Relaxed crystal structures

InAl2F9 (P321), relaxed in r2SCAN:
{"group": "P321", "cell": {"a": 5.002, "c": 6.774}, "sites": [["In", "1a", 0, 0, 0], ["Al", "2d", "1/3", "2/3", 0.351], ["F", "3f", 0.5859, 0, 0.5], ["F", "6g", 0.0765, 0.352, 0.1933]]}

LiInF4 (Pbcn), relaxed in r2SCAN:
{"group": "Pbcn", "cell": {"a": 4.995, "b": 12.735, "c": 5.242}, "sites": [["In", "4c", 0, 0.3044, 0.25], ["Li", "4c", 0, 0.5416, 0.25], ["F", "8d", 0.2495, 0.3046, 0.5769], ["F", "8d", 0.1795, 0.4262, 0.0596]]}

LiInF4 (Pbcn), relaxed in r2SCAN:
{"group": "Pbcn", "cell": {"a": 4.758, "b": 11.683, "c": 4.978}, "sites": [["Li", "4c", 0, 0.0553, 0.25], ["In", "4c", 0, 0.3322, 0.25], ["F", "8d", 0.2271, 0.1916, 0.0833], ["F", "8d", 0.2363, 0.0561, 0.5675]]}

LiMgInF6 (P321), relaxed in r2SCAN:
{"group": "P321", "cell": {"a": 8.747, "c": 4.686}, "sites": [["In", "3e", 0.3576, 0, 0], ["Li", "3f", 0.7018, 0, 0.5], ["Mg", "1a", 0, 0, 0], ["Mg", "2d", "1/3", "2/3", 0.5019], ["F", "6g", 0.1183, 0.8985, 0.7717], ["F", "6g", 0.4244, 0.5419, 0.7361], ["F", "6g", 0.2307, 0.7812, 0.2712]]}

LiMg2InF8 (P2/c), relaxed in r2SCAN:
{"group": "P2/c", "cell": {"a": 4.597, "b": 11.724, "c": 4.953, "beta": 89.21}, "sites": [["Li", "2e", 0, 0.0608, 0.25], ["In", "2f", 0.5, 0.8343, 0.25], ["Mg", "2e", 0, 0.3219, 0.25], ["Mg", "2f", 0.5, 0.5646, 0.25], ["F", "4g", 0.2352, 0.055, 0.5631], ["F", "4g", 0.2258, 0.1973, 0.0804], ["F", "4g", 0.2694, 0.3137, 0.5801], ["F", "4g", 0.2617, 0.4418, 0.0851]]}

Li2InRhF8 (P21212), relaxed in r2SCAN:
{"group": "P2_12_12", "cell": {"a": 4.928, "b": 4.602, "c": 11.656}, "sites": [["In", "2a", 0, 0, 0.0822], ["Li", "2a", 0, 0, 0.7967], ["Rh", "2b", 0, 0.5, 0.5638], ["Li", "2b", 0, 0.5, 0.3079], ["F", "4c", 0.8434, 0.2347, 0.9391], ["F", "4c", 0.3227, 0.2251, 0.8052], ["F", "4c", 0.6697, 0.7575, 0.5632], ["F", "4c", 0.1712, 0.7445, 0.6799]]}

Li3In3Rh4F24 (R-3), relaxed in PBEsol:
{"group": "R-3", "cell": {"a": 5.126, "c": 53.758}, "sites": [["Li", "3a", 0, 0, 0], ["Li", "6c", 0, 0, 0.705], ["In", "6c", 0, 0, 0.372], ["In", "3b", 0, 0, 0.5], ["Rh", "6c", 0, 0, 0.0838], ["Rh", "6c", 0, 0, 0.7896], ["F", "18f", 0.3388, 0.0231, 0.0219], ["F", "18f", 0.3207, 0.3287, 0.0634], ["F", "18f", 0.3315, 0.01, 0.1035], ["F", "18f", 0.3616, 0.3479, 0.1444]]}

NaLi2In3Rh4F24 (R-3), relaxed in r2SCAN:
{"group": "R-3", "cell": {"a": 5.17, "c": 55.164}, "sites": [["Na", "3a", 0, 0, 0], ["Li", "6c", 0, 0, 0.7071], ["In", "6c", 0, 0, 0.3767], ["In", "3b", 0, 0, 0.5], ["Rh", "6c", 0, 0, 0.0864], ["Rh", "6c", 0, 0, 0.7912], ["F", "18f", 0.3524, 0.0171, 0.0256], ["F", "18f", 0.3183, 0.3251, 0.0664], ["F", "18f", 0.3314, 0.0112, 0.1056], ["F", "18f", 0.3632, 0.3506, 0.1453]]}

NaLi2In3Rh4F24 (R-3), relaxed in r2SCAN:
{"group": "R-3", "cell": {"a": 5.121, "c": 56.671}, "sites": [["Na", "3a", 0, 0, 0], ["Li", "6c", 0, 0, 0.7045], ["Rh", "6c", 0, 0, 0.3772], ["Rh", "6c", 0, 0, 0.0817], ["In", "6c", 0, 0, 0.7893], ["In", "3b", 0, 0, 0.5], ["F", "18f", 0.3545, 0.9878, 0.0245], ["F", "18f", 0.3291, 0.3265, 0.0626], ["F", "18f", 0.3196, 0.0066, 0.1019], ["F", "18f", 0.3538, 0.3528, 0.1447]]}

NaLi2In4Rh5F30 (P-3), relaxed in r2SCAN:
{"group": "P-3", "cell": {"a": 5.104, "c": 23.627}, "sites": [["Na", "1a", 0, 0, 0], ["Li", "2d", "1/3", "2/3", 0.908], ["Rh", "2d", "1/3", "2/3", 0.1056], ["In", "2c", 0, 0, 0.2033], ["In", "2d", "1/3", "2/3", 0.6907], ["Rh", "2d", "1/3", "2/3", 0.4088], ["Rh", "1b", 0, 0, 0.5], ["F", "6g", 0.3479, 0.9879, 0.0598], ["F", "6g", 0.3382, 0.3373, 0.1534], ["F", "6g", 0.3325, 0.0179, 0.2565], ["F", "6g", 0.3458, 0.358, 0.3599], ["F", "6g", 0.3213, 0.9882, 0.4541]]}

NaLi2In4Rh5F30 (P-3), relaxed in r2SCAN:
{"group": "P-3", "cell": {"a": 5.131, "c": 23.134}, "sites": [["Na", "1a", 0, 0, 0], ["Li", "2d", "1/3", "2/3", 0.8992], ["In", "2d", "1/3", "2/3", 0.1034], ["In", "2c", 0, 0, 0.2123], ["Rh", "2d", "1/3", "2/3", 0.6862], ["Rh", "2d", "1/3", "2/3", 0.4066], ["Rh", "1b", 0, 0, 0.5], ["F", "6g", 0.3496, 0.0214, 0.0625], ["F", "6g", 0.3328, 0.3382, 0.161], ["F", "6g", 0.3437, 0.0261, 0.2644], ["F", "6g", 0.348, 0.348, 0.36], ["F", "6g", 0.3167, 0.9833, 0.4533]]}

Li2AgIn4Rh5F30 (P-3), relaxed in r2SCAN:
{"group": "P-3", "cell": {"a": 5.137, "c": 23.613}, "sites": [["Ag", "1a", 0, 0, 0], ["Li", "2d", "1/3", "2/3", 0.8905], ["In", "2d", "1/3", "2/3", 0.1119], ["In", "2c", 0, 0, 0.2185], ["Rh", "2d", "1/3", "2/3", 0.6822], ["Rh", "2d", "1/3", "2/3", 0.4086], ["Rh", "1b", 0, 0, 0.5], ["F", "6g", 0.3532, 0.0219, 0.0716], ["F", "6g", 0.3325, 0.3379, 0.1682], ["F", "6g", 0.3437, 0.0265, 0.2694], ["F", "6g", 0.3484, 0.3485, 0.363], ["F", "6g", 0.3163, 0.9828, 0.4543]]}

NaLi2In3Rh4F24 (R-3), relaxed in r2SCAN:
{"group": "R-3", "cell": {"a": 5.129, "c": 56.086}, "sites": [["Na", "3a", 0, 0, 0], ["Li", "6c", 0, 0, 0.6762], ["Rh", "6c", 0, 0, 0.3762], ["Rh", "6c", 0, 0, 0.7474], ["In", "6c", 0, 0, 0.1222], ["In", "3b", 0, 0, 0.5], ["F", "18f", 0.3421, 0.969, 0.0206], ["F", "18f", 0.3399, 0.339, 0.0617], ["F", "18f", 0.3468, 0.0242, 0.1012], ["F", "18f", 0.3122, 0.3326, 0.1445]]}
